Relaxed structures: amorphous Fe53Si19Ta18Co10

A learned potential made each cell by melting and quenching, and DFT then relaxed it at 0 K.

A cell of the glass, with its volume free (10 Co, 53 Fe, 19 Si and 18 Ta atoms), relaxed in r2SCAN:
100
Lattice="10.8508 0 0 0 10.8508 0 0 0 10.8508" pbc="T T T"
Co 8.571 9.599 0.009
Ta 6.802 4.789 0.053
Fe 9.584 5.258 0.089
Fe 0.953 1.575 0.15
Ta 1.747 4.342 0.241
Fe 1.27 7.075 0.201
Fe 8.526 2.79 0.457
Fe 3.845 5.891 0.526
Fe 7.099 0.387 0.825
Fe 4.43 3.535 0.794
Co 2.703 10.619 0.792
Si 9.642 0.812 1.053
Fe 9.661 7.854 1.182
Fe 5.546 7.378 1.29
Si 4.558 1.241 1.434
Co 10.621 3.352 1.469
Co 5.009 9.82 1.488
Si 7.741 6.53 1.74
Si 3.286 8.392 1.828
Fe 6.56 2.639 1.886
Si 0.933 0.18 2.123
Fe 2.312 2.199 2.097
Co 10.708 5.889 2.105
Fe 7.329 8.892 2.155
Si 2.011 6.271 2.282
Fe 5.791 4.836 2.409
Si 3.365 4.247 2.7
Ta 0.689 8.567 2.713
Ta 8.652 4.427 2.785
Fe 9.455 10.192 2.839
Fe 8.458 1.675 2.975
Fe 4.217 6.481 3.049
Fe 6.183 0.307 3.127
Fe 0.015 1.981 3.34
Fe 9.111 7.478 3.508
Ta 3.277 10.699 3.486
Fe 4.833 2.394 3.614
Fe 5.147 8.785 3.709
Si 0.329 4.298 3.758
Fe 2.631 7.907 4.043
Ta 6.687 6.68 4.147
Fe 6.917 3.89 4.548
Fe 0.306 6.673 4.519
Fe 7.592 9.576 4.496
Fe 0.91 0.101 4.55
Fe 2.45 5.504 4.551
Fe 4.699 4.682 4.654
Ta 2.439 2.867 4.843
Si 9.494 0.575 5.041
Fe 9.395 3.115 5.013
Fe 7.343 1.606 5.193
Fe 9.864 9.016 5.177
Si 4.282 6.902 5.404
Fe 8.921 5.533 5.46
Si 1.258 8.836 5.645
Ta 5.413 0.171 5.655
Fe 3.649 9.147 5.747
Co 0.429 2.018 6.146
Co 0.793 4.769 6.064
Fe 5.93 8.552 6.059
Si 8.112 7.717 6.279
Ta 4.911 2.937 6.465
Ta 2.647 0.623 6.555
Fe 2.042 6.862 6.684
Fe 7.657 3.741 6.764
Fe 3.462 4.981 6.833
Fe 8.067 10.301 6.832
Ta 6.081 5.69 6.866
Fe 10.423 7.238 6.962
Fe 9.166 1.751 7.102
Si 10.024 3.901 7.313
Ta 10.848 10.324 7.39
Fe 6.89 1.674 7.604
Fe 4.21 7.408 7.743
Co 2.416 9.284 7.689
Ta 1.993 3.294 8.017
Si 4.66 9.741 7.96
Fe 6.687 8.13 8.221
Fe 4.451 1.305 8.252
Ta 8.442 5.922 8.312
Fe 8.992 8.89 8.521
Co 0.605 1.399 8.682
Co 1.043 7.91 8.745
Fe 0.294 5.422 8.771
Fe 6.695 10.566 8.856
Fe 8.214 3.424 9.035
Si 2.611 5.956 9.047
Fe 4.399 4.229 9.174
Si 2.342 0.049 9.278
Ta 8.952 0.817 9.382
Si 5.494 6.62 9.627
Si 10.5 3.246 9.805
Si 10.065 7.306 9.805
Ta 6.109 2.171 10.018
Ta 3.433 8.42 10.073
Fe 4.688 10.809 10.226
Fe 3.2 2.063 10.257
Fe 7.775 7.293 10.429
Fe 6.207 8.99 10.471
Ta 0.302 9.697 10.616

A cell of the glass, with its volume free (10 Co, 53 Fe, 19 Si and 18 Ta atoms), relaxed in r2SCAN:
100
Lattice="10.857 0 0 0 10.857 0 0 0 10.857" pbc="T T T"
Fe 4.044 7.004 0.086
Fe 0.483 3.919 0.191
Co 5.403 1.521 0.279
Ta 10.591 1.531 0.309
Fe 7.958 1.704 0.403
Si 2.225 8.499 0.401
Si 9.947 5.9 0.451
Fe 6.336 7.564 0.561
Si 2.897 4.435 0.803
Si 6.655 3.69 0.918
Fe 8.676 8.007 1.005
Ta 6.644 10.167 1.303
Co 3.616 10.39 1.27
Si 10.55 9.862 1.437
Si 1.658 0.502 1.633
Fe 7.818 5.758 1.569
Fe 0.315 7.645 1.617
Co 2.721 6.778 1.95
Si 4.548 8.412 1.945
Fe 0.768 5.299 2.042
Ta 5.184 5.744 2.201
Fe 4.294 3.172 2.322
Ta 9.331 3.533 2.254
Fe 6.853 1.962 2.394
Fe 1.547 2.825 2.376
Si 4.826 0.923 2.486
Fe 9.028 0.843 2.557
Ta 2.037 9.101 2.981
Fe 8.774 9.336 3.097
Fe 6.726 8.018 3.179
Co 6.671 4.097 3.313
Fe 2.912 4.894 3.333
Si 9.645 7.067 3.258
Fe 0.243 0.157 3.528
Fe 2.796 0.888 3.656
Fe 1.245 6.837 3.843
Fe 4.677 9.862 3.813
Fe 6.767 0.173 3.914
Fe 0.613 4.413 4.177
Fe 8.397 5.364 4.165
Ta 4.042 7.331 4.346
Si 8.148 2.175 4.429
Si 0.226 2.219 4.458
Fe 5.451 2.245 4.463
Si 4.836 4.73 5.032
Fe 8.795 10.657 5.038
Ta 2.91 2.924 5.058
Fe 6.428 6.452 5.2
Fe 8.466 7.864 5.284
Si 2.757 9.962 5.289
Ta 10.81 9.195 5.351
Fe 6.621 9.377 5.538
Fe 9.52 3.7 5.636
Si 2.284 5.553 5.562
Fe 7.043 3.91 5.688
Ta 10.548 6.177 5.733
Fe 4.638 0.48 5.939
Fe 1.631 0.944 6.08
Fe 2.077 7.941 6.073
Fe 4.452 8.789 6.468
Ta 10.096 1.258 6.728
Ta 7.139 1.273 6.787
Fe 0.91 3.688 6.756
Si 8.252 5.748 6.796
Fe 5.17 2.895 6.853
Co 4.05 6.621 6.935
Fe 3.33 4.396 7.25
Fe 6.926 7.713 7.281
Co 9.646 7.456 7.589
Ta 8.645 9.708 7.605
Fe 3.046 2.131 7.686
Co 0.754 9.361 7.688
Fe 8.414 3.611 7.816
Ta 5.921 5.141 7.791
Ta 1.395 6.415 7.933
Si 5.907 9.889 7.887
Ta 3.019 10.465 7.995
Fe 4.993 1.176 8.647
Fe 1.084 1.403 8.617
Si 10.519 3.129 8.861
Fe 8.909 1.466 9.041
Fe 10.31 5.36 8.952
Fe 5.314 7.588 8.995
Fe 2.833 8.15 9.002
Fe 1.952 3.962 9.23
Si 3.642 5.717 9.15
Si 10.493 10.615 9.195
Fe 6.75 2.851 9.351
Fe 4.432 3.457 9.451
Ta 7.995 6.418 9.529
Fe 6.96 0.281 9.55
Co 7.313 8.805 9.704
Ta 10.527 8.112 9.856
Fe 4.677 9.784 10.12
Co 1.707 10.34 10.158
Fe 5.749 5.311 10.411
Fe 8.817 3.859 10.487
Ta 2.906 1.734 10.572
Fe 1.541 6.205 10.567
Co 8.865 10.312 10.81

A cell of the glass, with its volume free (10 Co, 53 Fe, 19 Si and 18 Ta atoms), relaxed in r2SCAN:
100
Lattice="10.879 0 0 0 10.879 0 0 0 10.879" pbc="T T T"
Si 4.621 5.726 0.072
Fe 1.065 8.077 0.103
Co 7.639 8.481 0.222
Ta 6.508 3.829 0.265
Si 1.081 2.587 0.385
Fe 6.891 6.398 0.384
Fe 3.612 0.755 0.794
Fe 10.105 1.004 0.86
Fe 10.69 5.892 0.921
Fe 5.197 7.997 1.083
Ta 3.763 3.472 1.294
Fe 2.834 6.67 1.323
Fe 6 1.461 1.479
Co 9.536 7.87 1.603
Si 8.257 2.242 1.846
Si 0.005 9.801 1.814
Ta 8.181 10.301 1.822
Co 1.48 4.654 1.93
Ta 8.325 5.016 1.975
Ta 2.683 9.357 2.129
Fe 10.498 3.358 2.272
Fe 5.463 5.529 2.392
Ta 1.439 1.168 2.546
Ta 5.355 10.108 2.759
Fe 4.102 1.548 3.012
Fe 6.393 3.311 2.985
Ta 7.169 7.619 2.96
Ta 0.896 7.382 3.053
Si 4.498 7.561 3.171
Co 9.774 0.913 3.29
Si 2.396 3.291 3.646
Fe 3.022 5.694 3.574
Fe 7.005 1.177 3.733
Fe 9.506 6.245 3.726
Fe 1.138 10.073 3.939
Fe 8.8 3.052 4.059
Si 4.743 4.138 4.255
Ta 9.793 9.097 4.337
Co 0.688 5.121 4.397
Si 7.37 9.788 4.388
Fe 7.154 5.107 4.483
Si 3.393 10.686 4.49
Co 0.271 2.86 4.615
Fe 3.06 8.406 4.66
Si 0.048 0.618 5.24
Fe 5.361 8.976 5.201
Fe 4.578 2.016 5.264
Ta 4.961 6.395 5.509
Fe 8.548 0.688 5.579
Fe 2.246 1.542 5.586
Fe 2.794 4.3 5.645
Fe 9.353 4.726 5.694
Fe 10.68 7.001 5.727
Ta 7.912 7.318 5.715
Si 2.133 6.6 5.831
Si 6.027 0.287 5.955
Ta 7.112 2.765 6.075
Ta 1.275 9.303 6.358
Fe 5.014 4.12 6.815
Co 7.663 9.703 6.824
Fe 3.872 10.377 6.836
Fe 10.745 2.335 6.88
Fe 0.718 4.868 7.077
Fe 7.234 5.257 7.1
Co 3.588 7.917 7.186
Si 5.875 8.157 7.288
Fe 10.078 10.846 7.273
Fe 9.725 8.529 7.377
Fe 4.584 1.791 7.647
Si 2.565 3.139 7.595
Fe 9.439 6.259 7.629
Fe 3.262 5.59 7.754
Fe 1.835 0.694 7.924
Fe 9.253 3.878 7.989
Si 8.556 1.591 8.114
Fe 1.034 7.202 8.174
Fe 6.425 0.405 8.365
Fe 7.648 7.607 8.638
Fe 6.85 3.267 8.651
Co 2.445 9.293 8.744
Fe 5.791 5.766 8.819
Fe 0.662 3.166 8.949
Si 0.275 9.543 9.026
Si 3.928 0.068 9.215
Fe 4.338 3.93 9.288
Fe 10.566 1.086 9.414
Si 10.619 5.449 9.383
Ta 8.61 10.024 9.393
Fe 8.197 5.438 9.626
Si 3.076 7.249 9.59
Fe 5.329 8.06 9.579
Fe 2.824 2.139 9.764
Co 9.721 7.611 9.978
Fe 5.275 1.855 10.074
Ta 2.041 4.953 10.225
Fe 7.798 1.373 10.518
Ta 9.432 3.381 10.593
Fe 1.487 10.775 10.746
Fe 3.477 9.263 10.786
Ta 5.959 10.298 10.78

A cell of the glass, with its volume free (10 Co, 53 Fe, 19 Si and 18 Ta atoms), relaxed in r2SCAN:
100
Lattice="10.8755 0 0 0 10.8755 0 0 0 10.8755" pbc="T T T"
Fe 1.157 2.865 0.059
Fe 3.189 1.739 0.259
Co 4.738 8.829 0.279
Si 4.302 3.725 0.449
Ta 8.053 8.85 0.377
Fe 9.635 2.145 0.457
Co 7.686 0.651 0.695
Fe 6.796 2.904 0.692
Ta 5.244 0.4 0.813
Fe 8.358 4.83 1.001
Si 1.512 5.233 1.006
Fe 2.665 10.374 1.042
Ta 10.261 6.913 1.328
Fe 5.852 5.238 1.379
Ta 2.222 7.912 1.579
Ta 10.621 10.087 1.572
Fe 1.107 1.415 1.889
Si 4.807 7.327 2.071
Fe 2.49 3.371 2.224
Fe 3.526 5.405 2.279
Fe 7.225 6.961 2.264
Si 6.394 9.346 2.299
Ta 10.531 3.827 2.363
Fe 8.188 2.314 2.602
Fe 5.233 3.085 2.666
Co 4.164 9.554 2.739
Fe 8.382 10.748 2.735
Si 8.924 8.487 2.917
Fe 6.27 0.93 3.05
Ta 3.432 1.137 3.107
Si 7.367 4.371 3.168
Fe 0.934 5.994 3.175
Fe 1.747 10.217 3.323
Fe 9.125 5.856 3.421
Si 10.212 1.259 3.468
Si 0.522 8.312 3.507
Fe 3.116 7.444 3.968
Fe 1.263 2.622 4.212
Ta 5.303 5.576 4.188
Fe 5.485 8.198 4.335
Si 2.487 5.035 4.431
Fe 9.688 10.036 4.64
Fe 3.828 3.204 4.674
Fe 9.237 3.204 4.652
Si 7.589 7.316 4.694
Si 6.625 10.169 4.702
Co 6.517 2.932 4.879
Co 9.853 7.462 4.877
Fe 8.138 1.071 5.032
Fe 5.034 1.02 5.101
Fe 10.814 4.911 5.095
Fe 3.42 9.716 5.092
Fe 8.104 5.149 5.546
Si 1.103 10.257 5.488
Co 2.567 1.21 5.794
Ta 1.275 7.051 5.885
Ta 10.671 1.595 6.18
Fe 3.795 5.34 6.33
Fe 6.162 6.852 6.383
Si 3.85 7.648 6.393
Fe 7.838 9.277 6.453
Si 5.956 4.449 6.604
Co 5.387 9.407 6.636
Ta 1.818 3.753 6.651
Co 10.442 9.219 6.735
Fe 4.474 2.673 6.905
Fe 6.513 0.801 6.961
Fe 8.893 7.119 6.966
Ta 8.118 2.937 7.166
Fe 4.11 0.274 7.418
Fe 8.789 0.391 7.62
Ta 10.269 4.986 7.68
Ta 2.236 9.396 7.67
Fe 7.438 5.443 8.115
Fe 2.481 6.436 8.216
Si 0.149 7.562 8.198
Fe 5 6.067 8.306
Si 0.1 10.774 8.341
Fe 2.261 1.701 8.441
Si 6.943 7.818 8.36
Fe 9.012 9.037 8.673
Fe 4.542 8.374 8.756
Fe 10.485 2.323 8.878
Fe 3.713 4.015 8.865
Si 1.45 4.372 9.164
Ta 6.481 10.236 9.18
Ta 5.14 1.976 9.257
Fe 7.698 1.662 9.428
Fe 8.501 3.843 9.624
Ta 8.958 6.595 9.741
Si 3.637 10.591 9.689
Co 6.083 4.493 9.836
Fe 2.325 8.589 10.021
Fe 9.408 0.029 10.08
Fe 0.99 6.628 10.114
Co 10.818 8.824 10.266
Fe 1.097 0.436 10.373
Fe 6.217 6.971 10.507
Fe 10.467 4.641 10.555
Ta 3.723 6.243 10.576
